Relaxed structures from a DFT study of the (122) twin boundary in MnP-type NiSi

They can include metastable forms and reference structures, such as a clean host or a free molecule. Learned potentials proposed many of the starting structures, and made any amorphous part.

One form of the boundary (72 Ni and 72 Si atoms), relaxed in r2SCAN:
144
Lattice="6.4961 0 0 1.7221 10.6166 0 0 0 25.0612" pbc="T T T"
Si 4.936 3.89 0.148
Ni 3.087 8.246 0.108
Ni 3.645 5.688 0.473
Ni 6.318 5.707 0.856
Ni 6.882 3.171 1.135
Si 4.996 7.511 1.195
Si 1.783 6.83 1.274
Si 3.416 10.281 1.341
Ni 3.017 3.335 1.478
Si 6.61 9.596 1.55
Ni 3.602 0.814 1.912
Ni 6.33 0.799 2.159
Si 5.01 2.662 2.392
Ni 2.096 8.849 2.488
Si 1.688 2.003 2.794
Si 3.38 5.308 2.779
Ni 4.688 9.032 2.905
Si 6.654 4.592 3.018
Ni 5.316 6.481 3.349
Ni 1.487 6.489 3.47
Si 6.717 8.386 3.767
Si 3.148 0.434 4.17
Ni 2.033 3.906 4.158
Ni 4.748 4.024 4.225
Si 3.373 7.667 4.191
Ni 5.159 1.476 4.286
Si 1.844 10.358 4.254
Si 3.534 2.578 5.548
Si 6.57 3.305 5.516
Si 2.115 5.813 5.527
Si 4.744 5.932 5.523
Ni 6.681 7.054 5.523
Ni 3.669 9.619 5.514
Ni 6.423 9.836 5.513
Ni 1.472 1.518 5.928
Ni 5.342 1.52 6.659
Ni 4.76 4.037 6.819
Si 1.848 10.287 6.798
Si 3.316 0.385 6.942
Ni 2.054 3.918 6.899
Si 3.359 7.679 6.874
Si 6.694 8.379 7.277
Ni 1.481 6.483 7.582
Ni 5.305 6.479 7.707
Si 6.65 4.598 8.04
Ni 4.682 9.015 8.181
Si 1.691 1.958 8.258
Si 3.377 5.292 8.277
Si 4.989 2.621 8.613
Ni 2.075 8.838 8.578
Ni 6.296 0.777 8.91
Ni 3.582 0.784 9.2
Si 6.596 9.566 9.524
Ni 3.016 3.305 9.565
Si 3.384 10.267 9.719
Si 1.778 6.809 9.784
Ni 6.879 3.15 9.885
Si 4.987 7.493 9.884
Ni 6.311 5.686 10.194
Ni 3.642 5.662 10.576
Si 4.934 3.854 10.889
Ni 3.071 8.231 10.964
Si 1.689 4.54 11.104
Si 6.525 1.137 11.151
Ni 6.872 8.064 11.241
Si 3.26 1.843 11.322
Ni 4.555 0.014 11.606
Ni 3.649 10.595 11.976
Si 4.952 8.775 12.292
Ni 1.336 2.53 12.357
Si 1.675 9.478 12.444
Si 6.523 6.043 12.473
Ni 5.131 2.371 12.639
Si 3.282 6.727 12.678
Ni 4.573 4.929 13.003
Ni 1.9 4.909 13.387
Si 3.222 3.106 13.725
Ni 1.336 7.446 13.666
Si 6.435 3.787 13.805
Si 4.802 0.335 13.871
Ni 5.201 7.281 14.009
Si 1.609 1.021 14.081
Ni 4.616 9.803 14.443
Ni 1.888 9.817 14.69
Si 3.209 7.955 14.923
Ni 6.122 1.767 15.018
Si 4.838 5.309 15.31
Si 6.531 8.614 15.325
Ni 3.53 1.585 15.436
Si 1.564 6.025 15.548
Ni 2.902 4.136 15.879
Ni 6.731 4.128 16.001
Si 1.501 2.23 16.297
Si 4.845 2.949 16.722
Ni 6.185 6.71 16.689
Si 5.07 10.183 16.701
Si 6.374 0.259 16.785
Ni 3.47 6.593 16.756
Ni 3.059 9.14 16.817
Ni 1.795 0.781 18.044
Ni 4.549 0.997 18.045
Si 1.648 7.312 18.047
Ni 1.537 3.563 18.053
Si 3.474 4.684 18.054
Si 6.103 4.804 18.057
Si 4.684 8.038 18.079
Ni 6.746 9.099 18.458
Ni 2.876 9.097 19.19
Si 6.37 0.33 19.329
Ni 3.458 6.58 19.35
Si 4.86 2.937 19.405
Ni 6.164 6.698 19.43
Si 4.902 10.232 19.472
Si 1.524 2.237 19.808
Ni 6.737 4.133 20.113
Ni 2.914 4.138 20.237
Si 1.568 6.018 20.571
Ni 3.536 1.602 20.712
Si 4.841 5.325 20.808
Si 6.527 8.659 20.789
Ni 6.144 1.779 21.108
Si 3.23 7.996 21.144
Ni 1.922 9.839 21.44
Ni 4.636 9.833 21.73
Si 1.622 1.051 22.055
Ni 5.202 7.311 22.095
Si 4.834 0.349 22.25
Si 6.44 3.807 22.314
Si 3.231 3.124 22.414
Ni 1.339 7.467 22.415
Ni 1.908 4.931 22.724
Ni 4.577 4.955 23.107
Si 3.284 6.762 23.42
Ni 5.147 2.386 23.495
Si 6.529 6.077 23.634
Si 1.693 9.48 23.681
Ni 1.346 2.552 23.772
Si 4.958 8.773 23.853
Ni 3.663 10.602 24.136
Ni 4.569 0.022 24.507
Si 3.267 1.841 24.823
Ni 6.882 8.087 24.888
Si 6.543 1.139 24.975
Si 1.695 4.573 25.003

One form of the boundary (72 Ni and 72 Si atoms), relaxed in r2SCAN:
144
Lattice="6.4961 0 0 1.7221 10.6166 0 0 0 25.0608" pbc="T T T"
Si 4.923 3.89 0.141
Ni 3.083 8.254 0.073
Ni 3.648 5.7 0.47
Ni 6.304 5.714 0.808
Ni 6.875 3.165 1.118
Si 5.002 7.55 1.138
Si 1.769 6.861 1.256
Si 3.426 10.258 1.344
Ni 3.01 3.34 1.48
Si 6.643 9.583 1.558
Ni 3.603 0.797 1.899
Ni 6.332 0.783 2.163
Si 5.001 2.641 2.381
Ni 2.126 8.858 2.544
Si 1.679 2.025 2.803
Si 3.342 5.309 2.769
Si 6.635 4.598 2.945
Ni 4.728 9.028 2.942
Ni 5.316 6.457 3.229
Ni 1.539 6.518 3.465
Si 6.691 8.304 3.779
Ni 1.972 3.966 4.147
Si 3.133 0.458 4.15
Ni 4.68 4.033 4.181
Si 3.529 7.559 4.198
Ni 5.14 1.485 4.288
Si 1.856 10.4 4.27
Si 3.478 2.64 5.522
Si 6.491 3.354 5.507
Si 1.064 5.772 5.51
Si 5.193 5.86 5.513
Ni 1.726 8.119 5.507
Ni 3.7 9.667 5.517
Ni 6.362 9.823 5.5
Ni 1.422 1.556 5.842
Ni 5.297 1.514 6.64
Ni 4.678 4.039 6.837
Si 1.84 10.307 6.784
Si 3.273 0.421 6.921
Ni 1.977 3.969 6.875
Si 3.501 7.563 6.856
Si 6.668 8.294 7.231
Ni 1.521 6.508 7.564
Ni 5.294 6.452 7.8
Si 6.621 4.597 8.083
Ni 4.711 9.009 8.118
Si 1.669 1.98 8.215
Si 3.329 5.286 8.259
Ni 2.089 8.833 8.527
Si 4.974 2.6 8.599
Ni 6.293 0.758 8.878
Ni 3.57 0.769 9.177
Ni 2.999 3.304 9.537
Si 6.61 9.553 9.49
Si 3.387 10.242 9.695
Si 1.752 6.827 9.782
Ni 6.864 3.137 9.878
Si 4.981 7.527 9.912
Ni 6.283 5.687 10.218
Ni 3.634 5.666 10.554
Si 4.912 3.847 10.871
Ni 3.059 8.233 10.973
Si 6.523 1.119 11.125
Si 1.679 4.544 11.07
Ni 6.862 8.068 11.244
Si 3.256 1.833 11.29
Ni 4.551 0.007 11.598
Ni 3.641 10.596 11.961
Ni 1.335 2.523 12.326
Si 4.944 8.778 12.295
Si 1.666 9.49 12.444
Si 6.524 6.033 12.481
Ni 5.135 2.362 12.604
Si 3.296 6.727 12.672
Ni 4.57 4.916 13.001
Ni 1.914 4.902 13.338
Ni 1.343 7.452 13.648
Si 3.216 3.066 13.668
Si 6.449 3.756 13.787
Si 4.792 0.359 13.875
Ni 5.208 7.277 14.01
Si 1.575 1.034 14.089
Ni 4.615 9.819 14.429
Ni 1.886 9.834 14.693
Si 3.217 7.975 14.911
Ni 6.093 1.759 15.074
Si 4.876 5.308 15.3
Si 6.54 8.592 15.333
Ni 3.491 1.589 15.472
Si 1.583 6.018 15.475
Ni 2.902 4.159 15.76
Ni 6.68 4.098 15.995
Si 1.527 2.312 16.31
Si 4.689 3.057 16.728
Ni 3.539 6.583 16.711
Ni 6.246 6.651 16.677
Si 5.086 10.158 16.681
Si 6.362 0.217 16.8
Ni 3.078 9.131 16.818
Ni 1.856 0.794 18.031
Ni 4.518 0.95 18.047
Ni 6.492 2.497 18.037
Si 3.025 4.756 18.043
Si 7.155 4.845 18.04
Si 1.727 7.262 18.037
Si 4.74 7.977 18.052
Ni 6.796 9.06 18.372
Ni 2.921 9.102 19.17
Si 6.379 0.309 19.314
Si 4.717 3.053 19.386
Ni 3.541 6.578 19.367
Ni 6.242 6.647 19.406
Si 4.945 10.196 19.451
Si 1.55 2.323 19.761
Ni 6.698 4.109 20.095
Ni 2.924 4.165 20.33
Ni 3.508 1.608 20.648
Si 1.598 6.019 20.614
Si 6.549 8.636 20.745
Si 4.89 5.33 20.79
Ni 6.129 1.784 21.057
Si 3.245 8.016 21.13
Ni 1.925 9.858 21.408
Ni 4.648 9.847 21.707
Si 1.608 1.063 22.02
Ni 5.219 7.312 22.067
Si 4.831 0.375 22.225
Si 6.466 3.789 22.312
Si 3.237 3.09 22.442
Ni 1.354 7.479 22.408
Ni 1.935 4.929 22.748
Ni 4.584 4.95 23.085
Si 3.306 6.769 23.401
Ni 5.16 2.384 23.504
Si 6.54 6.073 23.601
Si 1.695 9.497 23.655
Ni 1.356 2.548 23.774
Si 4.962 8.784 23.821
Ni 3.668 10.61 24.129
Ni 4.577 0.02 24.492
Si 3.274 1.838 24.826
Ni 6.883 8.094 24.857
Si 6.552 1.127 24.974
Si 1.695 4.583 25.011

One form of the boundary (72 Ni and 72 Si atoms), relaxed in r2SCAN:
144
Lattice="6.4961 0 0 1.7221 10.6166 0 0 0 25.0472" pbc="T T T"
Ni 3.063 8.218 0.093
Si 4.928 3.848 0.193
Ni 3.636 5.659 0.504
Ni 6.297 5.682 0.867
Ni 6.879 3.145 1.188
Si 4.987 7.506 1.169
Si 1.766 6.811 1.313
Si 3.386 10.249 1.349
Ni 3.011 3.304 1.511
Si 6.602 9.552 1.58
Ni 3.578 0.781 1.859
Ni 6.294 0.766 2.169
Si 4.988 2.617 2.469
Ni 2.076 8.834 2.499
Si 1.689 1.96 2.812
Si 3.375 5.274 2.797
Ni 4.707 9.029 2.908
Si 6.666 4.611 3.017
Ni 5.318 6.453 3.344
Ni 1.49 6.483 3.538
Si 6.64 8.277 3.869
Si 3.32 0.417 4.114
Si 3.441 7.645 4.132
Ni 2.042 3.923 4.178
Ni 4.794 4.041 4.261
Si 1.862 10.289 4.263
Ni 5.359 1.523 4.427
Ni 1.475 1.525 5.154
Si 3.542 2.601 5.523
Si 2.295 5.802 5.549
Si 4.764 5.975 5.549
Si 6.58 3.31 5.571
Ni 1.694 8.188 5.567
Ni 3.726 9.651 5.55
Ni 6.379 9.871 5.564
Ni 5.155 1.491 6.788
Ni 4.774 4.034 6.846
Si 1.873 10.406 6.799
Si 3.133 0.474 6.91
Ni 2.023 3.919 6.917
Si 3.468 7.636 6.945
Si 6.648 8.287 7.247
Ni 1.493 6.495 7.558
Ni 5.328 6.456 7.749
Si 6.669 4.609 8.068
Ni 4.712 9.06 8.147
Si 1.68 2.017 8.289
Si 3.373 5.303 8.296
Ni 2.103 8.865 8.54
Si 5.007 2.671 8.68
Ni 6.325 0.795 8.908
Ni 3.601 0.821 9.166
Si 6.623 9.588 9.484
Ni 3.009 3.347 9.591
Si 3.416 10.272 9.726
Si 1.769 6.853 9.77
Ni 6.879 3.177 9.943
Si 4.997 7.536 9.896
Ni 6.305 5.716 10.226
Ni 3.637 5.7 10.593
Si 4.926 3.9 10.916
Ni 3.078 8.246 10.975
Si 1.689 4.587 11.122
Si 6.548 1.139 11.154
Ni 6.884 8.092 11.238
Si 3.267 1.849 11.31
Ni 4.571 0.024 11.614
Ni 3.664 10.61 11.993
Si 4.958 8.776 12.271
Ni 1.344 2.557 12.364
Si 1.691 9.488 12.449
Si 6.534 6.077 12.5
Ni 5.155 2.398 12.617
Si 3.29 6.769 12.717
Ni 4.583 4.958 13.028
Ni 1.922 4.935 13.391
Si 3.231 3.11 13.693
Ni 1.339 7.472 13.711
Si 6.452 3.806 13.837
Si 4.832 0.368 13.873
Ni 5.207 7.313 14.034
Si 1.617 1.064 14.104
Ni 4.64 9.835 14.383
Ni 1.924 9.85 14.693
Ni 6.142 1.783 15.023
Si 3.23 7.999 14.993
Si 4.843 5.343 15.32
Si 6.53 8.656 15.336
Ni 3.511 1.588 15.432
Si 1.552 6.006 15.54
Ni 2.9 4.164 15.867
Ni 6.728 4.133 16.062
Si 1.578 2.339 16.392
Si 4.898 10.2 16.638
Si 4.777 2.972 16.655
Ni 6.176 6.693 16.701
Si 6.357 0.328 16.786
Ni 3.424 6.575 16.785
Ni 2.859 9.094 16.951
Ni 6.743 9.092 17.678
Si 4.676 8.016 18.047
Ni 1.839 0.746 18.088
Ni 4.492 0.965 18.074
Ni 6.524 2.428 18.091
Si 3.454 4.641 18.072
Si 5.923 4.815 18.072
Si 1.638 7.306 18.094
Si 6.346 0.211 19.322
Ni 3.063 9.125 19.312
Ni 3.445 6.583 19.369
Ni 6.195 6.697 19.441
Si 5.085 10.142 19.434
Si 4.75 2.98 19.468
Si 1.57 2.329 19.77
Ni 6.725 4.122 20.082
Ni 2.89 4.161 20.272
Si 1.549 6.008 20.592
Ni 3.506 1.556 20.671
Si 4.845 5.314 20.819
Si 6.538 8.6 20.812
Ni 6.116 1.752 21.064
Si 3.211 7.946 21.204
Ni 1.893 9.821 21.432
Ni 4.617 9.796 21.69
Si 1.595 1.029 22.007
Ni 5.209 7.27 22.115
Si 4.802 0.345 22.25
Si 6.449 3.764 22.293
Si 3.221 3.08 22.42
Ni 1.339 7.439 22.466
Ni 1.913 4.901 22.749
Ni 4.581 4.917 23.117
Si 3.292 6.717 23.44
Ni 5.14 2.371 23.498
Si 6.529 6.029 23.645
Si 1.67 9.477 23.678
Ni 1.335 2.524 23.762
Si 4.951 8.767 23.833
Ni 3.647 10.593 24.138
Ni 4.554 0.006 24.517
Si 3.26 1.84 24.795
Ni 6.875 8.059 24.888
Si 6.527 1.128 24.973
Si 1.684 4.54 25.024

The cleaved cell (72 Ni and 72 Si atoms), relaxed in r2SCAN:
144
Lattice="6.4961 0 0 1.7221 10.6166 0 0 0 38.0612" pbc="T T F"
Si 5.129 7.892 6.821
Ni 4.027 5.985 7.053
Si 1.953 5.4 7.312
Si 3.179 2.797 7.422
Ni 6.145 9.781 7.432
Si 6.562 3.567 7.607
Ni 6.338 5.919 7.591
Ni 3.65 9.521 7.763
Ni 1.271 1.663 8.026
Ni 5.154 1.697 8.137
Si 8.142 10.411 8.235
Si 3.209 0.544 8.638
Ni 4.571 4.122 8.677
Si 3.373 7.433 8.65
Si 6.694 8.14 8.791
Ni 1.96 3.898 9.15
Ni 1.424 6.403 9.432
Ni 5.214 6.498 9.696
Si 6.467 4.667 9.936
Ni 4.791 8.987 9.914
Ni 2.095 8.875 9.994
Si 1.727 1.873 10.219
Si 3.325 5.338 10.208
Si 4.93 2.566 10.304
Ni 6.263 0.754 10.584
Ni 3.603 0.722 10.973
Si 6.687 9.502 11.174
Ni 3.036 3.304 11.436
Si 3.375 10.164 11.38
Ni 6.882 3.177 11.639
Si 1.777 6.902 11.575
Si 5.007 7.571 11.702
Ni 6.311 5.739 12.051
Ni 3.655 5.716 12.44
Si 4.948 3.876 12.67
Si 6.573 1.146 12.839
Ni 3.097 8.248 12.775
Si 1.69 4.588 12.902
Ni 6.907 8.091 13.032
Si 3.352 1.817 13.106
Ni 6.364 10.607 13.335
Ni 3.7 10.599 13.661
Ni 1.394 2.539 14.07
Si 4.994 8.788 14.053
Si 1.738 9.491 14.215
Si 6.577 6.091 14.302
Ni 5.214 2.368 14.393
Si 3.329 6.771 14.525
Ni 4.627 4.956 14.787
Ni 1.955 4.926 15.184
Si 3.283 3.117 15.451
Ni 1.383 7.478 15.51
Si 4.882 0.343 15.614
Si 6.495 3.795 15.558
Si 1.657 1.035 15.788
Ni 5.252 7.32 15.818
Ni 4.681 9.844 16.149
Ni 1.966 9.846 16.459
Ni 6.194 1.773 16.768
Si 3.28 8.014 16.772
Si 4.897 5.325 17.085
Si 6.573 8.675 17.113
Ni 3.581 1.6 17.152
Si 1.626 6.017 17.344
Ni 2.971 4.131 17.643
Ni 6.793 4.126 17.761
Si 1.577 2.232 18.059
Si 4.949 10.238 18.412
Si 4.912 2.926 18.471
Ni 3.523 6.582 18.548
Ni 6.216 6.702 18.464
Si 6.418 0.339 18.557
Ni 2.919 9.105 18.726
Ni 6.794 9.105 19.432
Ni 1.849 0.787 19.831
Ni 4.608 1.001 19.843
Ni 1.593 3.556 19.821
Si 3.529 4.682 19.827
Si 6.165 4.802 19.823
Si 1.7 7.315 19.84
Si 4.74 8.039 19.82
Si 6.437 0.256 21.1
Ni 3.519 6.59 21.132
Ni 3.137 9.15 21.091
Si 4.905 2.955 21.154
Ni 6.248 6.709 21.203
Si 5.136 10.198 21.18
Si 1.562 2.234 21.584
Ni 6.79 4.134 21.882
Ni 2.961 4.138 22
Si 1.621 6.023 22.353
Ni 3.593 1.596 22.458
Si 4.893 5.316 22.589
Si 6.592 8.606 22.576
Ni 6.178 1.771 22.855
Si 3.268 7.946 22.971
Ni 1.945 9.817 23.198
Ni 4.67 9.801 23.418
Si 1.667 1.027 23.789
Ni 5.265 7.281 23.9
Si 4.852 0.335 24.02
Si 6.492 3.788 24.082
Si 3.276 3.121 24.163
Ni 1.398 7.448 24.246
Ni 1.948 4.909 24.529
Ni 4.644 4.92 24.907
Ni 5.174 2.371 25.228
Si 3.352 6.713 25.193
Si 6.572 6.063 25.446
Si 1.693 9.505 25.44
Ni 1.4 2.537 25.511
Si 4.994 8.802 25.589
Ni 3.681 10.611 25.882
Ni 4.614 0.027 26.308
Si 3.306 1.837 26.587
Si 6.568 1.199 26.73
Ni 6.897 8.093 26.688
Si 1.693 4.529 26.819
Ni 3.054 8.225 26.855
Si 4.972 3.828 27.031
Ni 3.66 5.667 27.305
Ni 6.298 5.689 27.7
Si 4.964 7.551 27.984
Ni 6.9 3.16 28.095
Si 1.79 6.782 28.096
Si 3.383 10.218 28.131
Ni 3.074 3.296 28.312
Si 6.501 9.56 28.419
Ni 3.586 0.797 28.71
Ni 6.27 0.765 28.902
Ni 1.972 8.794 29.246
Si 4.993 2.581 29.379
Si 1.718 1.811 29.576
Si 3.324 5.258 29.631
Ni 4.547 9.044 29.77
Si 6.21 4.609 29.961
Ni 5.149 6.548 30.033
Ni 1.265 6.389 30.224
Ni 1.734 3.887 30.301
Si 6.558 8.176 30.748
Ni 6.723 10.323 30.661
Si 3.187 7.437 30.83
Si 2.515 10.354 30.877
Si 3.002 0.521 31.24

The cleaved cell (72 Ni and 72 Si atoms), relaxed in r2SCAN under constraints:
144
Lattice="6.4961 0 0 1.7221 10.6166 0 0 0 38.0612" pbc="T T F"
Si 5.092 7.886 6.825
Ni 3.977 5.989 7.064
Si 1.9 5.413 7.293
Si 3.162 2.754 7.395
Ni 6.118 9.77 7.433
Si 6.538 3.55 7.582
Ni 6.289 5.911 7.576
Ni 3.618 9.516 7.761
Ni 1.246 1.643 8.004
Ni 5.13 1.677 8.128
Si 8.112 10.394 8.26
Si 3.181 0.529 8.642
Ni 4.541 4.102 8.638
Si 3.326 7.439 8.658
Si 6.654 8.14 8.807
Ni 1.933 3.878 9.107
Ni 1.377 6.389 9.421
Ni 5.173 6.482 9.684
Si 6.434 4.638 9.903
Ni 4.741 8.981 9.925
Ni 2.057 8.867 10.035
Si 1.679 1.861 10.202
Si 3.286 5.31 10.17
Si 4.887 2.552 10.285
Ni 6.222 0.746 10.609
Ni 3.558 0.721 10.974
Si 6.634 9.502 11.182
Ni 2.992 3.282 11.42
Si 3.336 10.178 11.416
Ni 6.834 3.152 11.631
Si 1.742 6.88 11.559
Si 4.971 7.555 11.693
Ni 6.276 5.714 12.004
Ni 3.624 5.687 12.394
Si 4.903 3.846 12.656
Ni 3.052 8.245 12.753
Si 6.522 1.142 12.874
Si 1.654 4.555 12.879
Ni 6.86 8.074 13.017
Si 3.279 1.806 13.117
Ni 6.306 10.605 13.343
Ni 3.649 10.595 13.742
Ni 1.336 2.53 14.123
Si 4.952 8.775 14.058
Si 6.523 6.043 14.239
Si 1.675 9.478 14.21
Ni 5.131 2.371 14.405
Si 3.282 6.727 14.445
Ni 4.573 4.929 14.769
Ni 1.9 4.909 15.153
Ni 1.336 7.446 15.432
Si 3.222 3.106 15.491
Si 4.802 0.335 15.637
Si 6.435 3.787 15.571
Si 1.609 1.021 15.847
Ni 5.201 7.281 15.775
Ni 4.616 9.803 16.209
Ni 1.888 9.817 16.456
Si 3.209 7.955 16.689
Ni 6.122 1.767 16.784
Si 4.838 5.309 17.076
Si 6.531 8.614 17.091
Ni 3.53 1.585 17.202
Si 1.564 6.025 17.315
Ni 2.902 4.136 17.646
Ni 6.731 4.128 17.767
Si 1.501 2.23 18.063
Si 4.845 2.949 18.488
Ni 3.47 6.593 18.522
Ni 6.185 6.71 18.455
Si 5.07 10.183 18.467
Si 6.374 0.259 18.551
Ni 3.059 9.14 18.583
Ni 1.795 0.781 19.81
Ni 4.549 0.997 19.811
Ni 1.537 3.563 19.82
Si 3.474 4.684 19.82
Si 6.103 4.804 19.823
Si 1.648 7.312 19.813
Si 4.684 8.038 19.845
Ni 6.746 9.099 20.224
Ni 2.876 9.097 20.956
Si 6.37 0.33 21.095
Ni 3.458 6.58 21.116
Si 4.86 2.937 21.171
Ni 6.164 6.698 21.196
Si 4.902 10.232 21.238
Si 1.524 2.237 21.574
Ni 6.737 4.133 21.879
Ni 2.914 4.138 22.003
Si 1.568 6.018 22.337
Ni 3.536 1.602 22.478
Si 4.841 5.325 22.574
Si 6.527 8.659 22.555
Ni 6.144 1.779 22.875
Si 3.23 7.996 22.91
Ni 1.922 9.839 23.207
Ni 4.636 9.833 23.496
Si 1.622 1.051 23.821
Ni 5.202 7.311 23.861
Si 4.834 0.349 24.016
Si 6.44 3.807 24.081
Si 3.231 3.124 24.181
Ni 1.339 7.467 24.181
Ni 1.908 4.931 24.49
Ni 4.577 4.955 24.873
Si 3.284 6.762 25.186
Ni 5.147 2.386 25.261
Si 6.529 6.077 25.4
Si 1.693 9.48 25.447
Ni 1.346 2.552 25.538
Si 4.958 8.773 25.619
Ni 3.663 10.602 25.902
Ni 4.584 0.023 26.296
Si 3.275 1.844 26.589
Si 6.537 1.184 26.736
Ni 6.872 8.092 26.687
Si 1.657 4.55 26.798
Ni 3.031 8.233 26.893
Si 4.93 3.855 27.023
Ni 3.617 5.685 27.289
Ni 6.264 5.702 27.671
Si 4.944 7.555 27.999
Ni 6.865 3.177 28.076
Si 1.752 6.789 28.107
Si 3.355 10.23 28.149
Ni 3.038 3.312 28.307
Si 6.483 9.57 28.419
Ni 3.559 0.807 28.712
Ni 6.239 0.782 28.909
Ni 1.951 8.805 29.271
Si 4.961 2.602 29.366
Si 1.687 1.833 29.569
Si 3.304 5.266 29.619
Ni 4.523 9.051 29.785
Si 6.198 4.617 29.944
Ni 5.134 6.552 30.04
Ni 1.249 6.398 30.241
Ni 1.718 3.9 30.314
Ni 6.696 10.331 30.664
Si 3.174 7.433 30.83
Si 6.536 8.185 30.751
Si 2.484 10.395 30.88
Si 2.979 0.536 31.237
